Relaxed structures from a DFT study of an O vacancy near the interface of Al2O3 on GaN(0001)

They can include metastable forms and reference structures, such as a clean host or a free molecule. Learned potentials proposed many of the starting structures, and made any amorphous part.

A periodic cell (Al52Ga75H4N75O78, charge +2), relaxed in r2SCAN:
284
Lattice="11.4785 0 0 -0.4415 11.47 0 -0.3313 -0.3754 23.6772" pbc="T T T"
N 0.79 10.121 0.041
N 8.753 2.468 0.149
N 2.556 4.042 0.063
N 10.97 4.817 0.142
N 7.87 5.512 0.067
N 0.35 1.717 0.201
N 5.631 3.252 0.185
N 4.743 6.289 0.189
N 6.96 8.579 0.153
N 3.907 9.407 0.171
N 6.545 0.196 0.262
N 1.69 7.097 0.254
N 10.044 7.859 0.315
N 9.157 10.913 0.313
Ga 2.169 2.233 0.713
Ga 2.545 10.666 0.737
Ga 5.165 1.47 0.768
Ga 10.492 3.036 0.787
Ga 7.423 3.771 0.784
Ga 4.31 4.516 0.827
Ga 1.24 5.276 0.806
Ga 9.585 6.031 0.826
Ga 6.566 6.773 0.788
Ga 3.485 7.616 0.826
Ga 0.344 8.387 0.845
Ga 5.671 9.848 0.837
Ga 10.971 11.367 0.819
Ga 8.306 0.751 0.894
Ga 8.681 9.105 0.91
N 5.197 1.455 2.724
N 2.131 2.232 2.68
N 10.519 2.997 2.738
N 7.425 3.754 2.745
N 1.247 5.29 2.748
N 6.544 6.811 2.747
N 2.552 10.654 2.705
N 8.299 0.714 2.814
N 4.319 4.52 2.763
N 9.627 6.042 2.772
N 3.45 7.596 2.762
N 0.366 8.358 2.777
N 8.73 9.114 2.827
N 5.658 9.877 2.773
N 10.966 11.4 2.756
Ga 6.524 0.195 3.406
Ga 3.436 0.957 3.37
Ga 0.371 1.722 3.369
Ga 8.754 2.5 3.411
Ga 5.657 3.238 3.368
Ga 2.556 4.003 3.385
Ga 10.959 4.777 3.396
Ga 7.86 5.535 3.394
Ga 4.776 6.311 3.38
Ga 1.687 7.073 3.4
Ga 10.072 7.83 3.404
Ga 6.964 8.593 3.424
Ga 3.879 9.388 3.383
Ga 0.811 10.138 3.411
Ga 9.194 10.904 3.418
N 3.441 0.953 5.326
N 0.368 1.711 5.327
N 5.662 3.241 5.324
N 2.557 4.004 5.338
N 10.961 4.773 5.349
N 7.868 5.543 5.34
N 4.776 6.316 5.33
N 1.681 7.066 5.349
N 3.884 9.381 5.337
N 6.535 0.193 5.351
N 8.762 2.483 5.362
N 10.079 7.832 5.353
N 6.98 8.611 5.366
N 0.805 10.128 5.357
N 9.202 10.897 5.364
Ga 4.335 4.524 5.934
Ga -0.072 -0.067 5.997
Ga 8.306 0.69 5.982
Ga 5.205 1.462 5.965
Ga 2.122 2.219 5.979
Ga 10.536 2.986 5.981
Ga 7.428 3.761 5.964
Ga 1.243 5.285 5.99
Ga 9.634 6.05 5.977
Ga 6.548 6.821 5.964
Ga 3.447 7.592 5.959
Ga 0.36 8.344 5.992
Ga 8.76 9.109 5.988
Ga 5.649 9.883 5.989
Ga 2.563 10.646 5.99
N 8.307 0.67 7.94
N 5.2 1.46 7.921
N 2.122 2.215 7.941
N 10.55 2.974 7.941
N 7.441 3.761 7.918
N 4.342 4.532 7.882
N 9.634 6.048 7.93
N 6.562 6.836 7.907
N 3.446 7.594 7.909
N 8.778 9.104 7.941
N 5.649 9.887 7.946
N 2.56 10.644 7.946
N -0.062 -0.081 7.957
N 1.242 5.28 7.962
N 0.363 8.336 7.95
Ga 8.769 2.46 8.509
Ga 5.66 3.249 8.491
Ga 2.596 3.998 8.524
Ga 4.792 6.327 8.487
Ga 7.002 8.624 8.544
Ga 6.528 0.205 8.578
Ga 3.443 0.949 8.581
Ga 0.373 1.683 8.606
Ga 10.932 4.774 8.57
Ga 7.867 5.56 8.55
Ga 1.696 7.079 8.563
Ga 10.082 7.817 8.598
Ga 3.88 9.369 8.568
Ga 0.811 10.106 8.607
Ga 9.213 10.882 8.594
N 8.784 2.451 10.443
N 5.672 3.259 10.435
N 4.81 6.347 10.41
N 2.638 3.992 10.49
N 7.845 5.565 10.52
N 1.709 7.054 10.544
N 7.016 8.657 10.487
N 3.867 9.367 10.527
N 6.494 0.241 10.56
N 3.419 0.955 10.56
N 0.373 1.648 10.606
N 10.912 4.771 10.554
N 10.088 7.794 10.563
N 0.831 10.057 10.577
N 9.232 10.88 10.552
Ga 7.46 3.739 10.954
Ga 4.415 4.585 11.027
Ga 1.263 5.242 10.973
Ga 5.159 1.54 11.126
Ga 10.514 2.949 11.081
Ga 6.529 6.872 11.11
Ga 3.49 7.561 11.114
Ga 5.657 9.89 11.087
Ga 8.313 0.684 11.158
Ga 2.119 2.249 11.163
Ga 0.369 8.278 11.218
Ga 8.78 9.112 11.165
Ga 2.563 10.632 11.2
Ga -0.052 -0.176 11.282
Ga 9.572 6.052 11.263
H 8.359 0.673 12.691
O 7.456 3.37 12.789
O 1.287 5.063 12.814
O 4.916 4.813 12.851
O 3.783 7.301 12.931
O 6.548 7.369 12.913
O 5.368 9.805 12.915
O 4.765 2.127 12.971
O 10.489 2.991 13.01
O 8.993 8.945 13.032
O 1.89 2.485 13.071
O 9.083 6.168 13.105
O 0.267 7.952 13.141
O -0.226 10.759 13.09
O 2.633 10.931 13.101
Al 5.84 3.45 13.573
Al 0.565 3.647 13.747
Al 8.854 2.849 13.776
Al 0.874 6.446 13.848
Al 8.096 7.557 13.751
Al 5.142 8.147 13.808
Al 4.22 10.7 13.923
Al 3.932 5.801 14.023
Al 10.595 9.217 14.036
Al 3.335 2.341 14.079
Al 1.597 -0.159 14.265
O -0.318 5.359 14.622
O 8.633 1.307 14.686
O 2.347 6.259 14.837
O 5.521 0.403 14.909
O 3.916 3.881 14.909
Al 9.379 5.676 14.862
O 4.226 9.281 14.974
O 0.403 0.945 15.101
O 6.59 2.968 15.12
O 9.058 3.912 15.115
O 5.03 6.709 15.099
O 3.068 0.97 15.193
O 9.821 7.703 15.196
O 7.155 8.393 15.198
O 9.548 10.325 15.188
Al 10.161 0.586 15.316
O 7.551 5.848 15.266
O 0.888 9.854 15.253
Al 6.991 1.182 15.491
O 0.921 3.45 15.497
Al 8.013 9.782 15.685
Al 7.494 4.197 16.139
Al 6.449 6.984 16.213
Al 4.49 0.868 16.424
Al -0.085 4.778 16.371
O 7.239 11.056 16.496
Al 0.482 2.035 16.583
Al 2.291 6.568 16.553
Al 4.212 4.048 16.653
Al 4.062 9.148 16.677
O 10.24 1.454 16.828
O 9.791 5.678 16.766
O 0.588 6.413 16.866
Al 10.46 7.342 16.883
O 2.517 8.271 16.919
Al 1.119 9.438 16.913
O 6.136 1.415 17.098
O 5.835 4.493 17.158
O 3.841 2.436 17.29
O 5.329 8.113 17.33
O 3.121 5.269 17.42
O -0.519 8.989 17.365
O 3.888 10.793 17.39
O -0.142 3.511 17.636
O 8.392 3.84 17.694
O 7.308 6.481 17.743
Al 7.137 0.367 18.019
O 1.396 1.286 17.993
Al 9.534 2.544 18.037
Al 8.914 5.566 18.462
Al 2.798 2.153 18.624
O 1.614 9.976 18.576
O 8.454 1.213 18.732
Al 6.316 5.328 18.669
O 9.832 7.297 18.729
Al 5.063 7.753 19.045
Al 10.222 9.263 19.001
O 8.586 10.032 19.152
O 5.835 10.836 19.195
Al 1.415 -0.02 19.319
O 2.123 3.652 19.299
Al 2.924 5.363 19.33
O 4.73 6.014 19.292
Al 3.993 10.701 19.323
O 10.755 11 19.321
O 1.652 6.667 19.414
O 3.715 8.837 19.408
Al 0.181 3.583 19.452
O 10.591 5.037 19.453
O 3.281 0.712 19.58
O 10.531 2.205 19.553
Al 9.808 0.541 19.671
Al 1.907 8.47 19.658
O 7.631 5.154 19.813
Al -0.228 6.681 19.814
Al 7.058 9.758 19.877
O 6.454 8.161 19.968
O 0.075 8.531 20.049
O 1.536 -0.195 21.179
O 3.074 5.181 21.21
O 0.565 3.729 21.301
O 3.918 10.67 21.261
O 9.269 0.618 21.397
O 6.699 2.084 21.414
O 3.599 2.413 21.548
O 2.005 8.699 21.462
O 8.974 3.834 21.649
O 5.753 4.696 21.629
Al 7.587 5.101 21.644
O 10.759 6.37 21.559
O 7.23 9.804 21.636
Al 3.185 0.548 21.672
O 7.995 6.935 21.736
O 4.8 7.647 21.734
O 9.997 9.283 21.748
Al 0.435 9.627 21.782
Al 8.342 2.141 21.939
Al 2.29 3.701 21.85
Al 10.589 4.566 21.943
Al 6.617 8.096 21.893
Al 5.339 2.947 21.996
Al 4.484 5.898 22.009
Al 3.644 9.037 21.992
Al 9.596 7.55 22.175
Al 8.75 10.495 22.183
H 6.249 -0.185 22.918
H -0.001 1.313 22.857
H 1.348 6.756 22.911
N 3.112 0.566 23.641

A periodic cell (Al52Ga75H4N75O78, charge +1, net moment 1 μB), relaxed in r2SCAN:
284
Lattice="11.4785 0 0 -0.4415 11.47 0 -0.3313 -0.3754 23.6772" pbc="T T T"
N 4.759 6.274 0.038
N 0.809 10.089 0.03
N 8.77 2.45 0.15
N 5.64 3.229 0.135
N 2.554 3.989 0.099
N 7.885 5.479 0.06
N 0.36 1.683 0.206
N 10.982 4.773 0.178
N 6.992 8.555 0.16
N 3.934 9.399 0.194
N 6.559 0.177 0.252
N 1.708 7.061 0.25
N 10.057 7.834 0.277
N 9.171 10.885 0.289
Ga 5.172 1.455 0.744
Ga 2.176 2.191 0.734
Ga 6.543 6.742 0.731
Ga 2.56 10.636 0.741
Ga 10.505 2.996 0.808
Ga 7.422 3.741 0.766
Ga 4.332 4.527 0.758
Ga 1.258 5.248 0.822
Ga 9.594 6.014 0.818
Ga 3.523 7.572 0.765
Ga 0.358 8.35 0.822
Ga 5.7 9.825 0.84
Ga 10.98 11.332 0.803
Ga 8.322 0.723 0.877
Ga 8.706 9.076 0.894
N 5.197 1.435 2.704
N 2.131 2.201 2.691
N 10.523 2.968 2.748
N 7.424 3.728 2.726
N 4.323 4.504 2.715
N 6.539 6.784 2.709
N 3.459 7.566 2.721
N 2.553 10.629 2.703
N 10.969 11.374 2.742
N 8.304 0.69 2.797
N 1.249 5.264 2.754
N 9.629 6.018 2.762
N 0.371 8.331 2.758
N 8.741 9.089 2.814
N 5.668 9.857 2.77
Ga 5.65 3.222 3.342
Ga 6.527 0.178 3.389
Ga 3.442 0.93 3.366
Ga 0.373 1.691 3.374
Ga 8.751 2.477 3.4
Ga 2.568 3.979 3.369
Ga 10.96 4.752 3.393
Ga 7.853 5.514 3.368
Ga 4.776 6.286 3.357
Ga 1.699 7.051 3.38
Ga 10.08 7.806 3.392
Ga 6.971 8.561 3.397
Ga 3.883 9.355 3.357
Ga 0.811 10.11 3.398
Ga 9.197 10.88 3.406
N 6.529 0.179 5.331
N 3.433 0.932 5.317
N 0.361 1.688 5.327
N 8.753 2.465 5.345
N 5.649 3.223 5.299
N 2.551 3.98 5.323
N 10.955 4.747 5.344
N 7.857 5.52 5.316
N 4.766 6.292 5.309
N 1.678 7.043 5.33
N 10.076 7.808 5.34
N 6.975 8.586 5.341
N 3.875 9.355 5.313
N 0.797 10.104 5.342
N 9.198 10.88 5.351
Ga 7.414 3.737 5.945
Ga 4.323 4.502 5.926
Ga 6.535 6.798 5.944
Ga 3.44 7.57 5.946
Ga -0.075 -0.09 5.993
Ga 8.299 0.675 5.968
Ga 5.195 1.445 5.953
Ga 2.115 2.199 5.98
Ga 10.524 2.96 5.98
Ga 1.238 5.262 5.979
Ga 9.622 6.024 5.958
Ga 0.36 8.32 5.979
Ga 8.754 9.089 5.966
Ga 5.64 9.864 5.956
Ga 2.555 10.623 5.975
N -0.067 -0.1 7.95
N 8.295 0.664 7.918
N 5.178 1.446 7.9
N 2.103 2.197 7.941
N 10.527 2.947 7.939
N 7.415 3.735 7.892
N 4.314 4.51 7.87
N 9.614 6.021 7.907
N 6.538 6.816 7.885
N 3.427 7.575 7.896
N 0.357 8.313 7.933
N 8.767 9.091 7.915
N 5.631 9.878 7.906
N 2.539 10.625 7.925
N 1.225 5.26 7.951
Ga 8.741 2.45 8.522
Ga 5.635 3.231 8.493
Ga 2.572 3.977 8.538
Ga 7.841 5.528 8.522
Ga 4.766 6.301 8.476
Ga 6.98 8.616 8.501
Ga 3.865 9.36 8.541
Ga 6.513 0.198 8.552
Ga 3.427 0.926 8.583
Ga 0.356 1.664 8.623
Ga 10.914 4.746 8.555
Ga 1.681 7.053 8.566
Ga 10.073 7.794 8.558
Ga 0.799 10.081 8.608
Ga 9.199 10.878 8.566
N 5.626 3.252 10.421
N 4.769 6.32 10.4
N 6.987 8.664 10.436
N 6.485 0.243 10.506
N 3.397 0.92 10.544
N 8.739 2.455 10.459
N 2.591 3.974 10.505
N 10.879 4.742 10.531
N 7.804 5.537 10.477
N 10.075 7.768 10.512
N 3.848 9.371 10.488
N 9.216 10.889 10.515
N 0.348 1.634 10.626
N 1.693 7.024 10.555
N 0.806 10.021 10.578
Ga 7.392 3.726 11.008
Ga 4.369 4.557 11.045
Ga 1.218 5.217 11
Ga 6.501 6.865 11.03
Ga 10.473 2.929 11.106
Ga 3.481 7.581 11.085
Ga 8.771 9.111 11.061
Ga 5.631 9.915 11.054
Ga 8.281 0.673 11.153
Ga 5.145 1.519 11.158
Ga 2.125 2.212 11.198
Ga 9.534 6.027 11.178
Ga 0.342 8.238 11.232
Ga 2.537 10.612 11.215
Ga -0.514 11.269 11.279
H 8.329 0.65 12.688
O 7.32 3.401 12.836
O 1.062 5.033 12.844
O 6.526 7.368 12.804
O 4.778 1.941 12.933
O 4.739 4.769 12.898
O 3.829 7.486 12.901
O 9.038 8.966 12.902
O 5.319 9.965 12.875
O 1.836 2.465 13.049
O 9.004 6.163 13.016
O 10.39 3.004 13.055
O -0.265 10.689 13.082
O 2.545 10.845 13.124
O 0.222 7.862 13.152
Al 8.072 7.678 13.603
Al 5.589 3.319 13.688
Al 8.721 2.873 13.823
Al 0.502 3.569 13.757
Al 5.252 8.349 13.796
Al 3.99 6.035 13.918
Al 0.827 6.39 13.941
Al 4.17 10.851 13.935
Al 10.549 9.191 14.016
Al 1.101 11.136 14.302
Al 2.828 2.429 14.537
O 8.627 1.319 14.713
Al 9.338 5.726 14.697
O 2.4 6.18 14.782
O 6.93 8.607 14.832
O -0.345 5.294 14.851
O 5.51 0.465 14.994
O 4.096 3.63 15.015
O 5.072 6.81 15.049
O 9.683 7.591 15.018
O 4.244 9.396 14.995
O 0.344 0.799 15.102
O 6.648 2.972 15.14
O 9.005 4.024 15.121
O 9.402 10.195 15.216
Al 10.086 0.456 15.327
O 2.998 0.805 15.281
O 0.664 9.645 15.264
O 1.302 3.16 15.364
O 7.589 5.986 15.484
Al 7.004 1.188 15.553
Al 7.885 9.648 15.921
Al 7.473 4.262 16.094
Al 6.479 7.281 16.098
Al 4.498 0.855 16.471
Al 0.489 1.971 16.531
Al 2.386 6.486 16.528
O 7.221 11.112 16.535
Al 4.359 4.041 16.735
Al -0.29 5.104 16.67
Al 4.052 9.145 16.695
O 10.25 1.386 16.811
Al 9.608 7.672 16.807
O 2.551 8.213 16.847
O 0.719 6.454 16.931
Al 0.943 9.095 16.913
O 7.969 8.258 17.04
O 6.146 1.479 17.178
O 5.985 4.61 17.2
O 9.646 5.922 17.184
O 3.859 2.429 17.321
O 5.315 8.007 17.348
O 3.966 10.785 17.441
O -0.209 3.54 17.487
O 3.263 5.268 17.462
O 10.748 8.813 17.511
O 8.254 3.647 17.669
O 1.385 1.303 17.99
Al 9.552 2.472 17.988
Al 7.137 0.388 18.061
O 1.547 9.863 18.462
Al 2.804 2.142 18.636
Al 6.77 3.986 18.735
O 8.465 1.221 18.768
Al 9.187 5.741 18.929
Al 5.069 7.655 19.092
Al 1.46 -0.092 19.24
O 2.078 3.648 19.243
Al 10.206 9.233 19.225
O 5.884 10.842 19.241
O 8.629 10.149 19.329
Al 4.07 10.708 19.335
O -0.679 10.989 19.338
Al 0.233 3.526 19.439
Al 2.9 5.355 19.388
O 9.714 7.374 19.417
O 3.773 8.88 19.37
O 3.276 0.653 19.534
O 10.546 2.204 19.488
O 10.781 5.069 19.481
O 1.676 6.692 19.475
Al 9.818 0.491 19.676
O 7.72 5.165 19.712
O 4.473 6.141 19.698
Al 2.005 8.486 19.665
O 6.527 8.098 19.911
Al 7.07 9.716 19.875
Al -0.082 6.742 19.981
O 0.201 8.58 20.153
O 1.587 -0.241 21.15
O 0.554 3.596 21.322
O 2.96 5.089 21.281
O 3.979 10.699 21.277
O 9.323 0.628 21.42
O 6.751 2.081 21.4
O 3.594 2.364 21.529
O 2.115 8.697 21.482
O 9.003 3.838 21.622
O 5.804 4.676 21.588
O 7.224 9.776 21.641
Al 3.194 0.519 21.672
Al 7.59 5.088 21.69
Al 4.485 5.922 21.703
O 10.855 6.303 21.664
O 8.004 6.881 21.741
O 10.002 9.26 21.709
O 4.871 7.724 21.76
Al 0.516 9.604 21.777
Al 8.384 2.124 21.949
Al 5.356 2.937 21.934
Al 2.27 3.617 21.91
Al 6.649 8.076 21.903
Al 10.643 4.502 22.002
Al 3.724 9.072 22.026
Al 9.62 7.513 22.12
Al 8.759 10.474 22.153
H 6.262 -0.214 22.908
H 0.008 1.293 22.862
H 1.363 6.687 22.908
N 3.115 0.537 23.642

A periodic cell (Al52Ga75H4N75O78, charge +1, net moment 1 μB), relaxed in r2SCAN:
284
Lattice="11.4785 0 0 -0.4415 11.47 0 -0.3313 -0.3754 23.6772" pbc="T T T"
N 7.87 5.489 0.046
N 0.798 10.087 0.033
N 8.755 2.456 0.13
N 5.629 3.235 0.116
N 2.551 4.001 0.059
N 10.968 4.778 0.135
N 6.547 0.174 0.248
N 0.349 1.685 0.194
N 4.753 6.259 0.157
N 1.695 7.061 0.247
N 6.967 8.554 0.158
N 3.916 9.377 0.177
N 10.052 7.833 0.297
N 9.161 10.89 0.287
Ga 5.162 1.454 0.737
Ga 2.166 2.197 0.71
Ga 2.549 10.634 0.736
Ga 10.493 3.002 0.789
Ga 7.411 3.745 0.757
Ga 4.309 4.487 0.797
Ga 1.243 5.241 0.801
Ga 9.59 6.007 0.815
Ga 6.562 6.75 0.78
Ga 3.491 7.582 0.814
Ga 0.351 8.355 0.838
Ga 5.677 9.826 0.838
Ga 10.972 11.334 0.804
Ga 8.31 0.728 0.871
Ga 8.69 9.084 0.896
N 5.189 1.437 2.697
N 2.121 2.204 2.674
N 10.511 2.97 2.733
N 7.413 3.731 2.719
N 4.311 4.494 2.737
N 1.238 5.261 2.739
N 6.537 6.784 2.736
N 3.446 7.566 2.749
N 2.546 10.627 2.7
N 10.959 11.374 2.743
N 8.294 0.692 2.792
N 9.619 6.015 2.759
N 0.362 8.33 2.768
N 8.728 9.091 2.814
N 5.654 9.855 2.769
Ga 6.517 0.179 3.391
Ga 3.431 0.933 3.361
Ga 0.362 1.695 3.369
Ga 8.742 2.478 3.4
Ga 5.647 3.216 3.357
Ga 2.55 3.976 3.378
Ga 10.951 4.75 3.394
Ga 7.85 5.507 3.386
Ga 4.768 6.281 3.374
Ga 1.681 7.044 3.395
Ga 10.066 7.804 3.398
Ga 6.961 8.568 3.416
Ga 3.873 9.36 3.376
Ga 0.802 10.111 3.404
Ga 9.186 10.882 3.411
N 6.52 0.179 5.332
N 3.424 0.933 5.313
N 0.35 1.69 5.322
N 8.743 2.466 5.347
N 5.646 3.222 5.308
N 2.542 3.98 5.329
N 10.945 4.747 5.344
N 7.851 5.516 5.329
N 4.761 6.29 5.32
N 1.667 7.04 5.34
N 10.065 7.805 5.344
N 3.868 9.356 5.325
N 0.787 10.103 5.345
N 6.967 8.586 5.354
N 9.185 10.879 5.354
Ga 4.318 4.499 5.937
Ga 11.393 -0.089 5.996
Ga 8.29 0.676 5.981
Ga 5.187 1.445 5.961
Ga 2.105 2.197 5.984
Ga 10.513 2.961 5.988
Ga 7.408 3.735 5.969
Ga 1.226 5.26 5.993
Ga 9.615 6.023 5.975
Ga 6.532 6.796 5.964
Ga 3.432 7.567 5.957
Ga 0.348 8.318 5.989
Ga 8.747 9.088 5.982
Ga 5.634 9.868 5.972
Ga 2.545 10.625 5.981
N -0.079 -0.102 7.947
N 8.286 0.665 7.931
N 5.171 1.45 7.905
N 2.094 2.196 7.942
N 10.514 2.949 7.945
N 7.408 3.736 7.917
N 4.314 4.509 7.878
N 9.605 6.018 7.922
N 6.538 6.813 7.904
N 3.424 7.572 7.903
N 0.346 8.309 7.941
N 8.762 9.087 7.929
N 5.629 9.883 7.918
N 2.53 10.625 7.927
N 1.215 5.259 7.96
Ga 5.629 3.229 8.52
Ga 2.569 3.978 8.538
Ga 4.765 6.3 8.493
Ga 6.975 8.616 8.522
Ga 3.86 9.36 8.545
Ga 6.503 0.205 8.575
Ga 3.422 0.925 8.585
Ga 0.341 1.662 8.622
Ga 8.734 2.449 8.55
Ga 10.903 4.746 8.579
Ga 7.84 5.527 8.562
Ga 1.675 7.054 8.577
Ga 10.064 7.786 8.585
Ga 0.786 10.079 8.612
Ga 9.191 10.876 8.583
N 4.774 6.323 10.414
N 6.466 0.263 10.53
N 3.392 0.918 10.542
N 8.732 2.451 10.489
N 5.619 3.249 10.453
N 2.596 3.976 10.496
N 7.808 5.531 10.524
N 10.065 7.753 10.538
N 6.982 8.667 10.454
N 3.847 9.374 10.484
N 9.208 10.885 10.528
N 0.33 1.627 10.612
N 10.873 4.741 10.553
N 1.695 7.028 10.561
N 0.795 10.017 10.575
Ga 7.386 3.718 11.049
Ga 1.221 5.215 10.997
Ga 10.472 2.926 11.134
Ga 4.367 4.563 11.069
Ga 6.504 6.868 11.068
Ga 3.484 7.588 11.09
Ga 8.768 9.108 11.091
Ga 5.625 9.925 11.062
Ga 8.272 0.666 11.184
Ga 5.111 1.532 11.2
Ga 2.105 2.208 11.159
Ga 0.334 8.235 11.247
Ga 2.529 10.604 11.205
Ga 9.534 6.019 11.263
Ga -0.519 11.265 11.294
H 8.31 0.597 12.716
O 1.114 5.019 12.832
O 6.574 7.374 12.838
O 7.307 3.359 12.877
O 4.783 4.804 12.91
O 3.878 7.52 12.896
O 9.067 8.958 12.921
O 5.328 9.996 12.878
O 4.665 2.026 12.993
O 1.832 2.424 12.991
O 10.409 3.006 13.078
O 9.037 6.13 13.124
O -0.252 10.692 13.09
O 2.552 10.827 13.093
O 0.224 7.846 13.153
Al 8.132 7.666 13.653
Al 5.614 3.358 13.755
Al 0.553 3.557 13.757
Al 5.298 8.386 13.801
Al 8.743 2.915 13.871
Al 4.033 6.076 13.914
Al 0.848 6.376 13.922
Al 4.156 10.877 13.943
Al 10.566 9.19 14.059
Al 1.123 11.114 14.301
Al 2.969 2.37 14.375
O 8.651 1.338 14.724
O -0.273 5.26 14.843
O 2.434 6.194 14.752
O 6.961 8.624 14.846
Al 9.367 5.742 14.884
O 5.561 0.48 14.968
O 4.142 3.629 15.007
O 4.264 9.424 14.983
O 5.077 6.855 15.078
O 9.656 7.631 15.091
O 3.083 0.747 15.202
O 0.407 0.771 15.153
O 6.66 2.998 15.231
O 8.99 4.029 15.175
O 0.705 9.599 15.235
O 9.436 10.249 15.212
Al 10.133 0.506 15.342
O 1.421 3.118 15.295
Al 7.037 1.19 15.565
O 7.555 5.966 15.635
Al 7.95 9.65 15.927
Al 6.503 7.325 16.121
Al 7.485 4.248 16.265
Al 4.529 0.842 16.455
Al 0.594 2.018 16.522
Al 2.449 6.518 16.483
O 7.255 11.107 16.546
Al -0.128 5.14 16.64
Al 4.354 3.99 16.729
Al 4.087 9.176 16.669
O 10.303 1.537 16.773
O 2.627 8.223 16.847
O 0.755 6.618 16.859
Al 0.955 8.998 16.876
O 9.75 5.86 16.986
Al 9.609 7.639 16.978
O 7.965 8.284 17.075
O 6.151 1.451 17.182
O 3.849 2.379 17.29
O 5.937 4.587 17.338
O 3.203 5.218 17.418
O 5.345 8.076 17.356
O 10.74 8.913 17.446
O 0.105 3.616 17.488
O 3.973 10.781 17.456
O 8.504 3.857 17.779
O 1.438 1.288 18.008
Al 9.515 2.46 18.017
Al 7.133 0.367 18.061
O 1.543 9.805 18.464
Al 2.867 2.118 18.667
Al 9.072 5.409 18.699
O 8.48 1.191 18.75
O 9.689 7.259 19.05
Al 5.077 7.699 19.065
Al 10.216 9.254 19.139
Al 1.479 -0.121 19.211
Al 5.966 4.704 19.164
O 2.152 3.609 19.332
Al 2.933 5.313 19.341
Al 4.066 10.672 19.345
O 5.882 10.822 19.251
O -0.668 10.991 19.32
Al 0.277 3.517 19.381
O 10.705 4.989 19.439
O 4.663 6.019 19.418
O 3.745 8.823 19.424
O 8.646 10.136 19.361
O 10.575 2.201 19.455
O 1.664 6.624 19.451
O 3.3 0.615 19.567
Al 9.842 0.496 19.676
O 7.567 5.269 19.728
Al 1.945 8.429 19.654
Al -0.199 6.682 19.846
O 6.497 8.113 19.95
Al 7.08 9.717 19.887
O 0.117 8.504 20.1
O 1.577 -0.277 21.14
O 0.562 3.642 21.291
O 3.056 5.131 21.252
O 3.965 10.648 21.29
O 9.323 0.639 21.412
O 6.729 2.078 21.38
O 3.58 2.346 21.533
O 5.786 4.705 21.546
O 2.048 8.65 21.47
O 8.975 3.85 21.582
O 10.78 6.31 21.574
Al 3.182 0.489 21.66
Al 7.613 5.129 21.669
O 8.011 6.921 21.747
O 4.829 7.64 21.741
O 10.009 9.26 21.733
O 7.219 9.78 21.655
Al 2.282 3.64 21.845
Al 0.475 9.585 21.771
Al 8.362 2.134 21.925
Al 5.328 2.913 21.905
Al 10.623 4.513 21.942
Al 6.63 8.078 21.902
Al 4.474 5.893 21.97
Al 3.672 9.019 22
Al 8.758 10.482 22.148
Al 9.622 7.524 22.153
H -0.007 1.288 22.85
H 6.248 -0.225 22.904
H 1.356 6.716 22.904
N 3.107 0.53 23.635
